Relaxed surfaces of MgSbPd6 (Fm-3m)

Miller indices refer to the conventional cell with roughly a = 7.9 Å. A slab's termination, or an adsorbate's site, needn't be the most stable one. Unless it was free, the lattice is the bulk crystal's, which may come from another functional.

A (100) slab (3 Mg, 18 Pd and 3 Sb atoms), relaxed in RPBE with the first 12 atoms held:
24
Lattice="5.7174 0 0 0 5.7174 0 0 0 24.427" pbc="T T F"
Pd 2.859 0 5.898
Pd 0 2.859 5.898
Mg 0 0 5.988
Sb 2.859 2.859 6.036
Pd 1.425 1.425 7.913
Pd 4.293 1.425 7.913
Pd 1.425 4.293 7.913
Pd 4.293 4.293 7.913
Sb 0 0 9.953
Pd 2.859 0 9.953
Pd 0 2.859 9.953
Mg 2.859 2.859 9.953
Pd 1.433 1.433 11.957
Pd 4.284 1.433 11.957
Pd 1.433 4.284 11.957
Pd 4.284 4.284 11.957
Mg 0 0 14.017
Pd 2.859 0 13.953
Pd 0 2.859 13.953
Sb 2.859 2.859 14.107
Pd 1.417 1.417 15.946
Pd 4.301 1.417 15.946
Pd 1.417 4.301 15.946
Pd 4.301 4.301 15.946

A (100) slab (3 Mg, 18 Pd and 3 Sb atoms), relaxed in RPBE with the first 12 atoms held:
24
Lattice="5.7174 0 0 0 5.7174 0 0 0 24.427" pbc="T T F"
Pd 1.417 1.417 5.968
Pd 4.3 1.417 5.968
Pd 1.417 4.3 5.968
Pd 4.3 4.3 5.968
Sb 2.859 2.859 7.81
Mg 0 0 7.894
Pd 2.859 0 7.959
Pd 0 2.859 7.959
Pd 1.429 1.429 9.953
Pd 4.288 1.429 9.953
Pd 1.429 4.288 9.953
Pd 4.288 4.288 9.953
Sb 0 0 11.835
Pd 2.859 0 12.005
Pd 0 2.859 12.005
Mg 2.859 2.859 11.966
Pd 1.418 1.418 14.003
Pd 4.299 1.418 14.003
Pd 1.418 4.299 14.003
Pd 4.299 4.299 14.003
Sb 2.859 2.859 15.847
Mg 0 0 15.926
Pd 2.859 0 16.014
Pd 0 2.859 16.014

A (100) slab with C added as an adsorbate (1 C, 6 Mg, 36 Pd and 6 Sb atoms), relaxed in RPBE with the first 24 atoms held:
49
Lattice="5.7174 5.7174 0 -5.7174 5.7174 0 0 0 24.427" pbc="T T F"
Pd 0 2.859 5.898
Pd -2.859 5.717 5.898
Pd 2.859 5.717 5.898
Pd 0 8.576 5.898
Mg 0 0 5.988
Sb -2.859 2.859 6.036
Sb 2.859 2.859 6.036
Mg 0 5.717 5.988
Pd -1.425 1.425 7.913
Pd 1.425 1.425 7.913
Pd -4.293 4.293 7.913
Pd -1.425 4.293 7.913
Pd 1.425 4.293 7.913
Pd 4.293 4.293 7.913
Pd -1.425 7.142 7.913
Pd 1.425 7.142 7.913
Sb 0 0 9.953
Mg -2.859 2.859 9.953
Pd 0 2.859 9.953
Mg 2.859 2.859 9.953
Pd -2.859 5.717 9.953
Sb 0 5.717 9.953
Pd 2.859 5.717 9.953
Pd 0 8.576 9.953
Pd -1.437 1.436 11.981
Pd 1.435 1.435 11.978
Pd -4.283 4.29 11.956
Pd -1.437 4.282 11.981
Pd 1.435 4.282 11.978
Pd 4.282 4.29 11.955
Pd -1.435 7.145 11.955
Pd 1.434 7.145 11.956
Pd 0.003 2.859 13.976
Pd -2.86 5.72 13.991
Pd 2.857 5.715 13.991
Mg -0.001 5.76 14.017
Pd -0.002 8.576 13.983
Sb 2.735 8.576 14.049
Mg -0.001 11.392 14.017
Sb -2.736 8.576 14.051
Pd -1.419 1.423 16.025
Pd 1.416 1.423 16.029
C -0.001 2.859 16.034
Pd -4.285 4.314 15.983
Pd -1.419 4.294 16.025
Pd 1.416 4.295 16.029
Pd 4.283 4.314 15.985
Pd -1.434 7.12 15.985
Pd 1.433 7.121 15.983

A (100) slab with C added as an adsorbate (1 C, 6 Mg, 36 Pd and 6 Sb atoms), relaxed in RPBE with the first 24 atoms held:
49
Lattice="5.7174 5.7174 0 -5.7174 5.7174 0 0 0 24.427" pbc="T T F"
Pd 0 2.859 5.898
Pd -2.859 5.717 5.898
Pd 2.859 5.717 5.898
Pd 0 8.576 5.898
Mg 0 0 5.988
Sb -2.859 2.859 6.036
Sb 2.859 2.859 6.036
Mg 0 5.717 5.988
Pd -1.425 1.425 7.913
Pd 1.425 1.425 7.913
Pd -4.293 4.293 7.913
Pd -1.425 4.293 7.913
Pd 1.425 4.293 7.913
Pd 4.293 4.293 7.913
Pd -1.425 7.142 7.913
Pd 1.425 7.142 7.913
Sb 0 0 9.953
Mg -2.859 2.859 9.953
Pd 0 2.859 9.953
Mg 2.859 2.859 9.953
Pd -2.859 5.717 9.953
Sb 0 5.717 9.953
Pd 2.859 5.717 9.953
Pd 0 8.576 9.953
Pd -1.436 1.436 11.956
Pd 1.436 1.436 11.956
Pd -4.282 4.282 11.956
Pd -1.431 4.287 11.973
Pd 1.431 4.287 11.973
Pd 4.282 4.282 11.956
Pd -1.431 7.148 11.973
Pd 1.431 7.148 11.973
Mg 0 0 13.955
Pd 0 2.822 13.987
Sb -2.859 2.859 14.041
Sb 2.859 2.859 14.041
Pd -2.895 5.717 13.987
Mg 0 5.717 14.007
Pd 2.895 5.717 13.987
Pd 0 8.613 13.987
Pd -1.446 4.271 15.904
Pd 1.446 4.271 15.904
Pd -1.446 7.163 15.904
Pd 1.446 7.163 15.904
Pd -1.384 1.384 16.122
Pd 1.384 1.384 16.122
Pd -4.334 4.334 16.122
Pd 4.334 4.334 16.122
C 0 0 16.53
